Relaxed surfaces of Nb3Sr2Hg4O10 (Cmmm)

Miller indices refer to the conventional cell with roughly a = 4.0 Å, b = 38.1 Å, c = 4.0 Å. A slab's termination, or an adsorbate's site, needn't be the most stable one. Unless it was free, the lattice is the bulk crystal's, which may come from another functional.

A (010) slab (8 Hg, 6 Nb, 20 O and 4 Sr atoms), relaxed in r2SCAN+rVV10 with the first 28 atoms held:
38
Lattice="5.5615 0 0 -0.0014 5.5615 0 0 0 35.3213" pbc="T T F"
Nb 1.39 1.39 12.18
Nb 4.17 4.171 12.18
O 0 0 12.601
O 2.781 0 12.587
O -0.001 2.781 12.587
O 2.78 2.781 12.601
Sr 4.171 1.39 14.299
Sr 1.389 4.171 14.299
O 1.39 1.39 14.556
O 4.17 4.171 14.556
O 0 0 16.502
O 2.781 0 16.502
Nb 1.39 1.39 16.502
O -0.001 2.781 16.502
O 2.78 2.781 16.502
Nb 4.17 4.171 16.502
O 1.39 1.39 18.448
O 4.17 4.171 18.448
Sr 4.171 1.39 18.705
Sr 1.389 4.171 18.705
O 0 0 20.403
O 2.781 0 20.417
O -0.001 2.781 20.417
O 2.78 2.781 20.403
Nb 1.39 1.39 20.824
Nb 4.17 4.171 20.824
O 1.39 1.39 22.595
O 4.17 4.171 22.595
Hg 5.552 5.554 8.364
Hg 5.554 2.772 8.529
Hg 2.771 5.554 8.529
O 1.389 1.389 10.411
O 4.171 4.172 10.411
Hg 5.541 2.77 24.472
Hg 2.768 5.542 24.472
Hg 5.558 5.559 24.644
Hg 2.744 2.745 25.795
Hg 4.652 4.653 27.48

A (010) slab (4 Hg, 3 Nb, 10 O and 2 Sr atoms), relaxed in r2SCAN+rVV10:
19
Lattice="3.9331 0 0 0 3.9321 0 0 0 33.0038" pbc="T T F"
Hg 0 0 8.29
Hg 1.967 1.966 8.345
O 0 1.966 10.409
Nb 0 1.966 12.179
O 0 0 12.595
O 1.967 1.966 12.594
Sr 1.967 0 14.3
O 0 1.966 14.556
O 0 0 16.502
Nb 0 1.966 16.502
O 1.967 1.966 16.502
O 0 1.966 18.448
Sr 1.967 0 18.703
O 0 0 20.409
O 1.967 1.966 20.41
Nb 0 1.966 20.825
O 0 1.966 22.595
Hg 0 0 24.714
Hg 1.967 1.966 24.659

A (010) slab (12 Hg, 9 Nb, 30 O and 6 Sr atoms), relaxed in r2SCAN+rVV10 with the first 42 atoms held:
57
Lattice="3.9321 0 0 0 11.7992 0 0 0 35.3213" pbc="T T F"
Nb 1.966 0 12.18
Nb 1.966 3.933 12.18
Nb 1.966 7.866 12.18
O 0 0 12.601
O 1.966 1.967 12.587
O 0 3.933 12.601
O 1.966 5.9 12.587
O 0 7.866 12.601
O 1.966 9.833 12.587
Sr 0 1.967 14.299
Sr 0 5.9 14.299
Sr 0 9.833 14.299
O 1.966 0 14.556
O 1.966 3.933 14.556
O 1.966 7.866 14.556
O 0 0 16.502
Nb 1.966 0 16.502
O 1.966 1.967 16.502
O 0 3.933 16.502
Nb 1.966 3.933 16.502
O 1.966 5.9 16.502
O 0 7.866 16.502
Nb 1.966 7.866 16.502
O 1.966 9.833 16.502
O 1.966 0 18.448
O 1.966 3.933 18.448
O 1.966 7.866 18.448
Sr 0 1.967 18.705
Sr 0 5.9 18.705
Sr 0 9.833 18.705
O 0 0 20.403
O 1.966 1.967 20.417
O 0 3.933 20.403
O 1.966 5.9 20.417
O 0 7.866 20.403
O 1.966 9.833 20.417
Nb 1.966 0 20.824
Nb 1.966 3.933 20.824
Nb 1.966 7.866 20.824
O 1.966 0 22.595
O 1.966 3.933 22.595
O 1.966 7.866 22.595
Hg 1.966 2.533 8.195
Hg 1.966 5.333 8.195
Hg 1.966 9.833 8.38
Hg 0 0.406 8.518
Hg 0 7.46 8.518
O 1.966 3.933 10.42
O 1.966 7.87 10.409
O 1.966 11.795 10.409
Hg 1.966 2.132 24.439
Hg 1.966 5.734 24.439
Hg 0 0.081 24.629
Hg 0 7.785 24.629
Hg 1.966 9.833 24.822
Hg 0 3.933 25.597
Hg 1.966 3.933 27.931
